Relaxed structures from a DFT study of an adlayer of Cp on Si-terminated hexagonal MoSi2(10-11)

They can include metastable forms and reference structures, such as a clean host or a free molecule. Learned potentials proposed many of the starting structures, and made any amorphous part.

A slab (C5H5Mo18Si42), relaxed in rev-vdW-DF2 with the first 27 atoms held:
70
Lattice="10.3614 0 0 -1.1248 10.3002 0 0 0 25" pbc="T T F"
Si 4.466 0.665 6
Si 9.451 2.389 6.018
Si 7.545 4.098 6
Si 2.169 5.822 6.018
Si 0.262 7.532 6
Si 5.248 9.255 6.018
Si 1.502 1.751 6.596
Si 4.58 5.184 6.596
Si 7.659 8.617 6.596
Si 7.383 1.099 7.139
Mo 5.476 2.832 7.148
Si 0.1 4.532 7.139
Mo 8.555 6.265 7.148
Si 3.179 7.965 7.139
Mo 1.273 9.699 7.148
Mo 9.818 0.487 7.717
Mo 2.536 3.92 7.717
Mo 5.614 7.354 7.717
Si 3.408 1.566 8.296
Mo 8.417 3.292 8.287
Si 6.487 4.999 8.296
Mo 1.134 6.726 8.287
Si -0.796 8.433 8.296
Mo 4.213 10.159 8.287
Si 0.491 2.657 8.839
Si 3.57 6.09 8.839
Si 6.649 9.524 8.839
Si 7.547 7.239 9.35
Si 1.394 0.375 9.379
Si 6.369 2.091 9.406
Si 4.469 3.803 9.375
Si 9.442 5.537 9.418
Si 2.145 8.957 9.423
Si 8.777 1.463 10.053
Si 4.555 8.336 10.06
Si 1.47 4.943 10.167
Si 4.282 0.817 10.55
Mo 2.364 2.604 10.523
Si 7.387 4.23 10.494
Mo 8.511 9.41 10.468
Mo 5.374 5.951 10.576
Si 0.07 7.654 10.637
Mo 6.716 0.203 11.136
Mo 9.798 3.58 11.173
Mo 2.5 7.097 11.172
Mo 5.317 2.99 11.579
Mo 8.3 6.48 11.559
Mo 1.061 9.908 11.592
Si 3.449 4.717 11.826
Si 0.246 1.178 11.87
Si 6.506 8.166 11.861
Si 7.718 2.36 12.221
Si 3.496 9.329 12.235
Si 0.157 5.732 12.328
Si 6.597 4.961 12.694
Si 3.283 1.611 12.78
Si 1.303 3.193 12.833
Si 4.511 7.135 12.75
Si 9.33 8.575 12.812
Si 7.575 10.28 12.859
C 2.241 6.869 13.6
C 3.35 4.799 13.823
C 1.154 5.826 13.933
H 2.001 7.865 13.986
C 3.557 6.273 14.138
C 1.894 4.492 14.166
H 4.075 4.122 14.285
H 0.53 6.098 14.801
H 1.756 4.092 15.183
H 3.792 6.469 15.199

A slab (C5H5Mo18Si42), relaxed in rev-vdW-DF2 with the first 27 atoms held:
70
Lattice="10.3614 0 0 -1.1248 10.3002 0 0 0 25" pbc="T T F"
Si 4.466 0.665 6
Si 9.451 2.389 6.018
Si 7.545 4.098 6
Si 2.169 5.822 6.018
Si 0.262 7.532 6
Si 5.248 9.255 6.018
Si 1.502 1.751 6.596
Si 4.58 5.184 6.596
Si 7.659 8.617 6.596
Si 7.383 1.099 7.139
Mo 5.476 2.832 7.148
Si 0.1 4.532 7.139
Mo 8.555 6.265 7.148
Si 3.179 7.965 7.139
Mo 1.273 9.699 7.148
Mo 9.818 0.487 7.717
Mo 2.536 3.92 7.717
Mo 5.614 7.354 7.717
Si 3.408 1.566 8.296
Mo 8.417 3.292 8.287
Si 6.487 4.999 8.296
Mo 1.134 6.726 8.287
Si -0.796 8.433 8.296
Mo 4.213 10.159 8.287
Si 0.491 2.657 8.839
Si 3.57 6.09 8.839
Si 6.649 9.524 8.839
Si 1.388 0.372 9.381
Si 6.372 2.109 9.419
Si 4.464 3.804 9.378
Si 9.444 5.543 9.426
Si 7.545 7.239 9.375
Si 2.153 8.955 9.423
Si 8.769 1.473 10.067
Si 1.488 4.915 10.076
Si 4.564 8.341 10.083
Si 4.295 0.808 10.504
Mo 5.421 5.992 10.481
Mo 8.494 9.42 10.48
Mo 2.342 2.537 10.561
Si 7.348 4.275 10.581
Si 0.073 7.702 10.587
Mo 6.709 0.19 11.168
Mo 9.758 3.635 11.152
Mo 2.501 7.062 11.191
Mo 5.273 3.027 11.602
Mo 8.338 6.488 11.611
Mo 1.062 9.91 11.614
Si 0.278 1.253 11.823
Si 3.429 4.718 11.845
Si 6.464 8.139 11.835
Si 7.676 2.406 12.213
Si 3.462 9.299 12.235
Si 0.359 5.851 12.256
Si 1.4 3.589 12.714
Si 8.75 -0.001 12.832
Si 3.471 1.566 12.765
Si 6.297 5.154 12.828
Si 4.579 6.885 12.848
Si 9.372 8.604 12.821
C 1.668 3.055 14.615
C 2.924 2.24 14.808
C 0.586 2.16 15.034
H 9.89 2.416 14.971
H 3.871 2.726 15.041
H 1.688 4.047 15.095
C 2.517 1.012 15.396
C 1.113 0.955 15.469
H 3.194 0.2 15.664
H 0.533 0.09 15.784

A slab (C5H5Mo18Si42), relaxed in rev-vdW-DF2 with the first 27 atoms held:
70
Lattice="10.3614 0 0 -1.1248 10.3002 0 0 0 25" pbc="T T F"
Si 4.466 0.665 6
Si 9.451 2.389 6.018
Si 7.545 4.098 6
Si 2.169 5.822 6.018
Si 0.262 7.532 6
Si 5.248 9.255 6.018
Si 1.502 1.751 6.596
Si 4.58 5.184 6.596
Si 7.659 8.617 6.596
Si 7.383 1.099 7.139
Mo 5.476 2.832 7.148
Si 0.1 4.532 7.139
Mo 8.555 6.265 7.148
Si 3.179 7.965 7.139
Mo 1.273 9.699 7.148
Mo 9.818 0.487 7.717
Mo 2.536 3.92 7.717
Mo 5.614 7.354 7.717
Si 3.408 1.566 8.296
Mo 8.417 3.292 8.287
Si 6.487 4.999 8.296
Mo 1.134 6.726 8.287
Si -0.796 8.433 8.296
Mo 4.213 10.159 8.287
Si 0.491 2.657 8.839
Si 3.57 6.09 8.839
Si 6.649 9.524 8.839
Si 1.388 0.372 9.381
Si 6.372 2.109 9.419
Si 4.464 3.804 9.378
Si 9.443 5.543 9.426
Si 7.545 7.239 9.375
Si 2.153 8.955 9.423
Si 8.769 1.473 10.068
Si 1.488 4.915 10.075
Si 4.564 8.342 10.083
Si 4.294 0.809 10.504
Mo 5.421 5.992 10.481
Mo 8.494 9.42 10.48
Mo 2.342 2.537 10.561
Si 7.347 4.275 10.581
Si 0.073 7.702 10.586
Mo 6.709 0.19 11.168
Mo 9.758 3.635 11.152
Mo 2.501 7.062 11.191
Mo 5.272 3.027 11.603
Mo 8.338 6.488 11.611
Mo 1.062 9.909 11.614
Si 0.278 1.254 11.824
Si 3.431 4.72 11.843
Si 6.463 8.139 11.835
Si 7.676 2.406 12.213
Si 3.462 9.299 12.235
Si 0.359 5.852 12.256
Si 1.402 3.593 12.713
Si 8.75 0 12.831
Si 3.467 1.566 12.767
Si 6.296 5.155 12.829
Si 4.579 6.886 12.848
Si 9.371 8.604 12.821
C 1.673 3.071 14.618
C 2.912 2.23 14.809
C 0.573 2.199 15.035
H 9.883 2.477 14.973
H 3.867 2.698 15.053
H 1.714 4.065 15.091
C 2.479 1.007 15.389
C 1.075 0.98 15.463
H 3.138 0.179 15.652
H 0.476 0.125 15.773

A slab (C5H5Mo18Si42), relaxed in rev-vdW-DF2 with the first 27 atoms held:
70
Lattice="10.3614 0 0 -1.1248 10.3002 0 0 0 25" pbc="T T F"
Si 4.466 0.665 6
Si 9.451 2.389 6.018
Si 7.545 4.098 6
Si 2.169 5.822 6.018
Si 0.262 7.532 6
Si 5.248 9.255 6.018
Si 1.502 1.751 6.596
Si 4.58 5.184 6.596
Si 7.659 8.617 6.596
Si 7.383 1.099 7.139
Mo 5.476 2.832 7.148
Si 0.1 4.532 7.139
Mo 8.555 6.265 7.148
Si 3.179 7.965 7.139
Mo 1.273 9.699 7.148
Mo 9.818 0.487 7.717
Mo 2.536 3.92 7.717
Mo 5.614 7.354 7.717
Si 3.408 1.566 8.296
Mo 8.417 3.292 8.287
Si 6.487 4.999 8.296
Mo 1.134 6.726 8.287
Si -0.796 8.433 8.296
Mo 4.213 10.159 8.287
Si 0.491 2.657 8.839
Si 3.57 6.09 8.839
Si 6.649 9.524 8.839
Si 1.391 0.371 9.38
Si 6.373 2.107 9.423
Si 4.466 3.803 9.377
Si 9.443 5.548 9.419
Si 7.544 7.24 9.375
Si 2.154 8.95 9.422
Si 8.767 1.47 10.067
Si 1.484 4.91 10.066
Si 4.57 8.34 10.081
Si 4.301 0.805 10.5
Mo 5.422 5.989 10.48
Mo 8.499 9.42 10.483
Mo 2.331 2.537 10.565
Si 7.346 4.274 10.576
Si 0.076 7.697 10.589
Mo 9.748 3.638 11.139
Mo 6.714 0.185 11.176
Mo 2.507 7.052 11.193
Mo 5.271 3.038 11.615
Mo 8.342 6.484 11.607
Mo 1.068 9.903 11.616
Si 0.275 1.252 11.806
Si 3.411 4.705 11.831
Si 6.476 8.139 11.835
Si 7.676 2.408 12.217
Si 0.362 5.829 12.245
Si 3.48 9.268 12.234
Si 3.501 1.54 12.735
Si 1.369 3.59 12.735
Si 8.787 0.013 12.849
Si 6.322 5.162 12.825
Si 4.585 6.875 12.837
Si 9.378 8.596 12.824
C 1.418 3.162 14.666
H 1.934 0.952 14.868
H 0.346 3.051 14.897
C 2.274 1.981 14.97
H 1.791 5.33 15.243
C 2.131 4.295 15.291
C 3.383 2.425 15.673
C 3.307 3.845 15.836
H 4.205 1.796 16.014
H 4.072 4.465 16.3

A slab (C5H5Mo18Si42), relaxed in rev-vdW-DF2 with the first 27 atoms held:
70
Lattice="10.3614 0 0 -1.1248 10.3002 0 0 0 25" pbc="T T F"
Si 4.466 0.665 6
Si 9.451 2.389 6.018
Si 7.545 4.098 6
Si 2.169 5.822 6.018
Si 0.262 7.532 6
Si 5.248 9.255 6.018
Si 1.502 1.751 6.596
Si 4.58 5.184 6.596
Si 7.659 8.617 6.596
Si 7.383 1.099 7.139
Mo 5.476 2.832 7.148
Si 0.1 4.532 7.139
Mo 8.555 6.265 7.148
Si 3.179 7.965 7.139
Mo 1.273 9.699 7.148
Mo 9.818 0.487 7.717
Mo 2.536 3.92 7.717
Mo 5.614 7.354 7.717
Si 3.408 1.566 8.296
Mo 8.417 3.292 8.287
Si 6.487 4.999 8.296
Mo 1.134 6.726 8.287
Si -0.796 8.433 8.296
Mo 4.213 10.159 8.287
Si 0.491 2.657 8.839
Si 3.57 6.09 8.839
Si 6.649 9.524 8.839
Si 1.387 0.369 9.377
Si 6.364 2.115 9.418
Si 4.465 3.807 9.375
Si 9.437 5.516 9.422
Si 7.548 7.237 9.38
Si 2.17 8.974 9.424
Si 8.766 1.477 10.066
Si 1.491 4.907 10.081
Si 4.563 8.336 10.067
Mo 2.343 2.555 10.48
Mo 5.42 5.986 10.483
Si 0.097 7.671 10.5
Si 4.267 0.841 10.576
Si 7.359 4.264 10.589
Mo 8.489 9.404 10.565
Mo 6.669 0.205 11.138
Mo 9.79 3.618 11.193
Mo 2.51 7.052 11.177
Mo 5.263 3.05 11.607
Mo 8.351 6.469 11.616
Mo 1.067 9.905 11.615
Si 0.332 1.272 11.83
Si 3.397 4.705 11.835
Si 6.433 8.119 11.807
Si 7.644 2.395 12.245
Si 0.401 5.834 12.233
Si 3.473 9.274 12.218
Si 8.651 0.157 12.736
Si -0.703 8.405 12.735
Si 3.243 1.728 12.825
Si 1.507 3.441 12.838
Si 6.298 5.162 12.824
Si 4.584 6.88 12.85
C 7.574 10.032 14.666
H 8.071 7.818 14.865
H 6.501 9.932 14.898
C 8.418 8.844 14.973
H 9.093 1.897 15.243
C 9.422 0.86 15.292
C -0.832 9.276 15.678
C 0.23 0.397 15.84
H -0.018 8.639 16.023
H 0.999 1.01 16.308

A slab (C10H10Mo18Si42), relaxed in rev-vdW-DF2 with the first 27 atoms held:
80
Lattice="10.3614 0 0 -1.1248 10.3002 0 0 0 25" pbc="T T F"
Si 4.466 0.665 6
Si 9.451 2.389 6.018
Si 7.545 4.098 6
Si 2.169 5.822 6.018
Si 0.262 7.532 6
Si 5.248 9.255 6.018
Si 1.502 1.751 6.596
Si 4.58 5.184 6.596
Si 7.659 8.617 6.596
Si 7.383 1.099 7.139
Mo 5.476 2.832 7.148
Si 0.1 4.532 7.139
Mo 8.555 6.265 7.148
Si 3.179 7.965 7.139
Mo 1.273 9.699 7.148
Mo 9.818 0.487 7.717
Mo 2.536 3.92 7.717
Mo 5.614 7.354 7.717
Si 3.408 1.566 8.296
Mo 8.417 3.292 8.287
Si 6.487 4.999 8.296
Mo 1.134 6.726 8.287
Si -0.796 8.433 8.296
Mo 4.213 10.159 8.287
Si 0.491 2.657 8.839
Si 3.57 6.09 8.839
Si 6.649 9.524 8.839
Si 1.386 0.372 9.378
Si 6.368 2.099 9.399
Si 4.465 3.801 9.375
Si 9.441 5.515 9.413
Si 7.552 7.236 9.352
Si 2.152 8.962 9.416
Si 4.546 8.332 10.044
Si 8.776 1.464 10.051
Si 1.475 4.933 10.17
Mo 2.363 2.595 10.527
Si 7.396 4.23 10.492
Si 0.09 7.63 10.539
Mo 8.497 9.395 10.538
Si 4.272 0.82 10.553
Mo 5.376 5.949 10.573
Mo 6.693 0.212 11.106
Mo 9.808 3.581 11.19
Mo 2.506 7.087 11.169
Mo 5.318 2.998 11.573
Mo 8.309 6.478 11.569
Mo 1.065 9.878 11.575
Si 3.448 4.712 11.833
Si 6.458 8.142 11.793
Si 0.288 1.184 11.894
Si 7.702 2.375 12.24
Si 3.505 9.342 12.239
Si 0.183 5.747 12.326
Si 8.611 0.118 12.749
Si 6.603 4.958 12.695
Si 4.504 7.135 12.742
Si -0.789 8.438 12.717
Si 3.216 1.606 12.811
Si 1.307 3.172 12.891
C 2.273 6.876 13.612
C 3.362 4.8 13.826
C 1.174 5.845 13.937
H 2.048 7.881 13.987
C 3.584 6.269 14.147
C 1.901 4.508 14.173
H 4.08 4.112 14.285
C 7.639 9.916 14.663
H 0.556 6.12 14.808
H 5.497 9.235 14.945
C 8.893 9.15 14.948
H 8.725 0.62 15.119
C 6.555 9.001 15.055
H -0.503 9.636 15.08
H 1.77 4.126 15.199
H 3.823 6.465 15.208
C 7.098 7.824 15.525
C 8.515 7.924 15.504
H 6.538 6.944 15.84
H 9.2 7.139 15.823

A slab (C10H10Mo18Si42), relaxed in rev-vdW-DF2 with the first 27 atoms held:
80
Lattice="10.3614 0 0 -1.1248 10.3002 0 0 0 25" pbc="T T F"
Si 4.466 0.665 6
Si 9.451 2.389 6.018
Si 7.545 4.098 6
Si 2.169 5.822 6.018
Si 0.262 7.532 6
Si 5.248 9.255 6.018
Si 1.502 1.751 6.596
Si 4.58 5.184 6.596
Si 7.659 8.617 6.596
Si 7.383 1.099 7.139
Mo 5.476 2.832 7.148
Si 0.1 4.532 7.139
Mo 8.555 6.265 7.148
Si 3.179 7.965 7.139
Mo 1.273 9.699 7.148
Mo 9.818 0.487 7.717
Mo 2.536 3.92 7.717
Mo 5.614 7.354 7.717
Si 3.408 1.566 8.296
Mo 8.417 3.292 8.287
Si 6.487 4.999 8.296
Mo 1.134 6.726 8.287
Si -0.796 8.433 8.296
Mo 4.213 10.159 8.287
Si 0.491 2.657 8.839
Si 3.57 6.09 8.839
Si 6.649 9.524 8.839
Si 1.386 0.367 9.389
Si 6.377 2.111 9.419
Si 4.464 3.802 9.374
Si 9.437 5.532 9.411
Si 7.542 7.238 9.38
Si 2.164 8.952 9.413
Si 8.771 1.47 10.065
Si 1.484 4.901 10.061
Si 4.572 8.332 10.059
Si 4.295 0.806 10.486
Mo 5.419 5.983 10.481
Si 0.097 7.666 10.504
Mo 2.332 2.538 10.567
Si 7.348 4.269 10.57
Mo 8.5 9.399 10.559
Mo 9.749 3.642 11.149
Mo 6.691 0.194 11.158
Mo 2.512 7.046 11.174
Mo 5.277 3.038 11.608
Mo 8.348 6.472 11.604
Mo 1.08 9.879 11.62
Si 0.314 1.263 11.827
Si 3.408 4.694 11.831
Si 6.433 8.109 11.825
Si 7.663 2.422 12.243
Si 0.371 5.852 12.242
Si 3.499 9.247 12.211
Si 8.695 0.143 12.723
Si 3.542 1.507 12.723
Si 1.372 3.611 12.752
Si 6.309 5.16 12.824
Si 4.556 6.846 12.842
Si -0.748 8.425 12.762
C 7.827 9.907 14.633
C 1.371 3.255 14.699
C 9.046 9.04 14.829
H 1.843 1.037 14.916
H 0.288 3.203 14.9
C 6.706 9.052 15.032
H 5.66 9.348 14.953
H 9.002 0.598 15.113
C 2.166 2.06 15.085
H -0.354 9.477 15.099
H 1.814 5.432 15.211
C 2.107 4.387 15.311
C 8.586 7.82 15.394
C 7.181 7.82 15.454
H 6.563 6.972 15.745
H 9.226 6.976 15.65
C 3.268 2.477 15.794
C 3.24 3.91 15.912
H 4.058 1.83 16.177
H 4.013 4.514 16.384

A slab (C10H10Mo18Si42), relaxed in rev-vdW-DF2 with the first 27 atoms held:
80
Lattice="10.3614 0 0 -1.1248 10.3002 0 0 0 25" pbc="T T F"
Si 4.466 0.665 6
Si 9.451 2.389 6.018
Si 7.545 4.098 6
Si 2.169 5.822 6.018
Si 0.262 7.532 6
Si 5.248 9.255 6.018
Si 1.502 1.751 6.596
Si 4.58 5.184 6.596
Si 7.659 8.617 6.596
Si 7.383 1.099 7.139
Mo 5.476 2.832 7.148
Si 0.1 4.532 7.139
Mo 8.555 6.265 7.148
Si 3.179 7.965 7.139
Mo 1.273 9.699 7.148
Mo 9.818 0.487 7.717
Mo 2.536 3.92 7.717
Mo 5.614 7.354 7.717
Si 3.408 1.566 8.296
Mo 8.417 3.292 8.287
Si 6.487 4.999 8.296
Mo 1.134 6.726 8.287
Si -0.796 8.433 8.296
Mo 4.213 10.159 8.287
Si 0.491 2.657 8.839
Si 3.57 6.09 8.839
Si 6.649 9.524 8.839
Si 1.395 0.366 9.351
Si 6.357 2.096 9.417
Si 4.467 3.806 9.377
Si 9.448 5.536 9.396
Si 7.545 7.234 9.376
Si 2.156 8.943 9.412
Si 8.746 1.463 10.048
Si 1.492 4.892 10.044
Si 4.555 8.366 10.171
Si 4.296 0.761 10.528
Mo 2.331 2.524 10.543
Si 7.351 4.253 10.549
Mo 5.446 6.028 10.523
Si 0.115 7.664 10.498
Mo 8.456 9.385 10.574
Mo 9.764 3.646 11.09
Mo 6.709 0.22 11.178
Mo 2.531 7.001 11.19
Mo 5.274 3.024 11.581
Mo 8.4 6.43 11.574
Mo 1.029 9.909 11.567
Si 0.294 1.27 11.781
Si 6.528 8.146 11.831
Si 3.347 4.602 11.881
Si 7.716 2.477 12.249
Si 0.423 5.787 12.233
Si 3.26 9.155 12.328
Si 3.461 1.56 12.692
Si -0.686 8.398 12.698
Si 8.716 0.267 12.758
Si 1.295 3.548 12.778
Si 6.334 5.047 12.802
Si 4.399 6.586 12.881
C 5.342 10.296 13.616
C 6.44 8.223 13.825
C 4.248 9.257 13.94
H 6.237 0.997 13.997
C 6.654 9.692 14.15
C 4.981 7.922 14.173
H 7.163 7.539 14.281
C 1.236 3.083 14.701
H 1.804 0.88 14.844
H 3.62 9.528 14.807
H 0.154 2.964 14.871
C 2.091 1.913 15.032
H 4.852 7.535 15.197
H 6.894 9.884 15.211
H 1.556 5.252 15.315
C 1.912 4.223 15.36
C 3.176 2.359 15.757
C 3.075 3.781 15.935
H 3.998 1.739 16.113
H 3.817 4.403 16.434

A slab (C10H10Mo18Si42), relaxed in rev-vdW-DF2 with the first 27 atoms held:
80
Lattice="10.3614 0 0 -1.1248 10.3002 0 0 0 25" pbc="T T F"
Si 4.466 0.665 6
Si 9.451 2.389 6.018
Si 7.545 4.098 6
Si 2.169 5.822 6.018
Si 0.262 7.532 6
Si 5.248 9.255 6.018
Si 1.502 1.751 6.596
Si 4.58 5.184 6.596
Si 7.659 8.617 6.596
Si 7.383 1.099 7.139
Mo 5.476 2.832 7.148
Si 0.1 4.532 7.139
Mo 8.555 6.265 7.148
Si 3.179 7.965 7.139
Mo 1.273 9.699 7.148
Mo 9.818 0.487 7.717
Mo 2.536 3.92 7.717
Mo 5.614 7.354 7.717
Si 3.408 1.566 8.296
Mo 8.417 3.292 8.287
Si 6.487 4.999 8.296
Mo 1.134 6.726 8.287
Si -0.796 8.433 8.296
Mo 4.213 10.159 8.287
Si 0.491 2.657 8.839
Si 3.57 6.09 8.839
Si 6.649 9.524 8.839
Si 7.546 7.233 9.345
Si 1.399 0.371 9.371
Si 6.368 2.09 9.415
Si 4.471 3.802 9.366
Si 9.436 5.541 9.417
Si 2.148 8.956 9.425
Si 8.766 1.454 10.056
Si 4.552 8.349 10.063
Si 1.467 4.939 10.156
Mo 8.519 9.4 10.448
Si 4.298 0.821 10.548
Mo 2.361 2.598 10.524
Si 7.391 4.206 10.524
Mo 5.371 5.96 10.567
Si 0.071 7.654 10.644
Mo 9.81 3.578 11.136
Mo 6.736 0.207 11.171
Mo 2.499 7.093 11.172
Mo 5.302 3.011 11.553
Mo 8.297 6.485 11.558
Mo 1.058 9.91 11.596
Si 0.24 1.184 11.795
Si 3.436 4.713 11.817
Si 6.482 8.142 11.845
Si 0.148 5.722 12.319
Si 3.495 9.342 12.258
Si 7.684 2.362 12.423
Si 6.53 5.008 12.668
Si 3.309 1.605 12.769
Si 1.29 3.204 12.797
Si 4.496 7.136 12.762
Si 9.332 8.578 12.827
Si 7.564 10.205 12.82
C 2.221 6.851 13.599
C 3.337 4.786 13.819
C 1.137 5.803 13.931
H 1.973 7.847 13.981
C 3.537 6.259 14.138
C 1.882 4.471 14.162
H 4.065 4.114 14.284
C 7.868 2.48 14.458
H 8.048 3.559 14.582
H 9.974 1.702 14.838
H 5.622 2.341 14.769
H 0.511 6.07 14.799
C 8.901 1.552 14.948
C 6.604 1.914 14.962
H 1.743 4.063 15.175
H 3.767 6.45 15.202
C 8.282 0.511 15.616
C 6.859 0.73 15.604
H 6.114 0.05 16.015
H 7.662 9.949 16.05

A slab (C15H15Mo18Si42), relaxed in rev-vdW-DF2 with the first 27 atoms held:
90
Lattice="10.3614 0 0 -1.1248 10.3002 0 0 0 25" pbc="T T F"
Si 4.466 0.665 6
Si 9.451 2.389 6.018
Si 7.545 4.098 6
Si 2.169 5.822 6.018
Si 0.262 7.532 6
Si 5.248 9.255 6.018
Si 1.502 1.751 6.596
Si 4.58 5.184 6.596
Si 7.659 8.617 6.596
Si 7.383 1.099 7.139
Mo 5.476 2.832 7.148
Si 0.1 4.532 7.139
Mo 8.555 6.265 7.148
Si 3.179 7.965 7.139
Mo 1.273 9.699 7.148
Mo 9.818 0.487 7.717
Mo 2.536 3.92 7.717
Mo 5.614 7.354 7.717
Si 3.408 1.566 8.296
Mo 8.417 3.292 8.287
Si 6.487 4.999 8.296
Mo 1.134 6.726 8.287
Si -0.796 8.433 8.296
Mo 4.213 10.159 8.287
Si 0.491 2.657 8.839
Si 3.57 6.09 8.839
Si 6.649 9.524 8.839
Si 4.469 3.808 9.347
Si 1.384 0.367 9.37
Si 6.36 2.092 9.407
Si 9.422 5.525 9.411
Si 7.535 7.24 9.402
Si 2.172 8.961 9.396
Si 1.461 4.891 10.035
Si 4.58 8.333 10.06
Si 8.758 1.492 10.158
Si 4.302 0.802 10.481
Si 7.369 4.201 10.539
Mo 5.422 5.965 10.544
Si 0.085 7.667 10.488
Mo 2.287 2.517 10.579
Mo 8.536 9.448 10.611
Mo 2.492 7.061 11.094
Mo 6.694 0.178 11.154
Mo 9.771 3.658 11.177
Mo 5.221 3.047 11.557
Mo 8.352 6.445 11.59
Mo 1.1 9.852 11.56
Si 0.36 1.287 11.816
Si 3.372 4.699 11.793
Si 6.437 8.034 11.989
Si 0.42 5.933 12.245
Si 3.486 9.243 12.237
Si 7.445 2.323 12.327
Si 3.537 1.501 12.691
Si 1.402 3.709 12.745
Si 6.469 4.998 12.733
Si 4.379 6.975 12.754
Si -0.734 8.357 12.811
Si 7.354 10.107 12.807
C 9.517 3.417 13.613
C 0.266 1.359 13.796
C 8.434 2.37 13.945
H 9.275 4.416 13.992
C 0.473 2.826 14.139
H 1.025 0.7 14.231
C 9.177 1.03 14.166
C 4.515 6.334 14.639
H 7.82 2.628 14.825
C -0.735 8.422 14.816
C 5.744 5.507 14.878
H 2.357 5.711 14.875
C 3.404 5.442 14.989
H 1.48 7.932 14.969
H 6.705 5.96 15.099
H -0.698 9.487 15.072
H 9.054 0.641 15.191
H 0.702 3.008 15.206
H 4.512 7.311 15.155
C 0.458 7.633 15.201
H 7.452 7.989 15.293
C 3.902 4.228 15.425
C 5.314 4.272 15.401
C 8.489 7.664 15.373
H 3.305 3.362 15.71
H 5.967 3.446 15.68
C 0.043 6.506 15.857
C 8.962 6.525 15.962
H 0.68 5.718 16.259
H 8.37 5.749 16.448

A slab (C15H15Mo18Si42), relaxed in rev-vdW-DF2 with the first 27 atoms held:
90
Lattice="10.3614 0 0 -1.1248 10.3002 0 0 0 25" pbc="T T F"
Si 4.466 0.665 6
Si 9.451 2.389 6.018
Si 7.545 4.098 6
Si 2.169 5.822 6.018
Si 0.262 7.532 6
Si 5.248 9.255 6.018
Si 1.502 1.751 6.596
Si 4.58 5.184 6.596
Si 7.659 8.617 6.596
Si 7.383 1.099 7.139
Mo 5.476 2.832 7.148
Si 0.1 4.532 7.139
Mo 8.555 6.265 7.148
Si 3.179 7.965 7.139
Mo 1.273 9.699 7.148
Mo 9.818 0.487 7.717
Mo 2.536 3.92 7.717
Mo 5.614 7.354 7.717
Si 3.408 1.566 8.296
Mo 8.417 3.292 8.287
Si 6.487 4.999 8.296
Mo 1.134 6.726 8.287
Si -0.796 8.433 8.296
Mo 4.213 10.159 8.287
Si 0.491 2.657 8.839
Si 3.57 6.09 8.839
Si 6.649 9.524 8.839
Si 4.47 3.807 9.348
Si 1.386 0.367 9.37
Si 6.36 2.092 9.408
Si 9.423 5.525 9.411
Si 7.535 7.24 9.402
Si 2.173 8.961 9.396
Si 1.462 4.89 10.034
Si 4.581 8.332 10.06
Si 8.759 1.491 10.158
Si 4.305 0.802 10.481
Si 7.371 4.2 10.538
Mo 5.423 5.965 10.543
Si 0.087 7.667 10.487
Mo 2.29 2.516 10.578
Mo 8.538 9.448 10.609
Mo 2.493 7.059 11.093
Mo 6.697 0.175 11.155
Mo 9.773 3.656 11.177
Mo 5.225 3.049 11.561
Mo 8.355 6.446 11.589
Mo 1.104 9.851 11.559
Si 0.362 1.285 11.812
Si 3.372 4.698 11.793
Si 6.434 8.029 11.992
Si 0.422 5.929 12.242
Si 3.49 9.241 12.238
Si 7.449 2.317 12.328
Si 3.539 1.501 12.69
Si 1.405 3.704 12.742
Si 6.481 5 12.729
Si 4.375 6.972 12.756
Si -0.725 8.355 12.807
Si 7.359 10.099 12.809
C 9.52 3.411 13.614
C 0.272 1.355 13.793
C 8.439 2.361 13.945
H 9.276 4.41 13.993
C 0.478 2.822 14.137
H 1.034 0.699 14.225
C 9.185 1.022 14.166
C 4.5 6.323 14.634
H 7.824 2.616 14.826
C -0.68 8.415 14.814
H 2.37 5.608 14.87
C 5.76 5.553 14.89
H 1.521 7.858 14.917
C 3.427 5.385 14.987
H 6.709 6.047 15.077
H -0.605 9.478 15.069
H 9.067 0.633 15.191
H 0.709 3.002 15.205
H 4.452 7.296 15.155
C 0.497 7.588 15.168
H 7.506 8.045 15.337
C 3.976 4.203 15.448
C 5.386 4.312 15.432
C 8.534 7.688 15.39
H 3.419 3.315 15.744
H 6.076 3.525 15.733
C 0.06 6.467 15.822
C 8.984 6.528 15.958
H 0.681 5.656 16.204
H 8.379 5.765 16.447
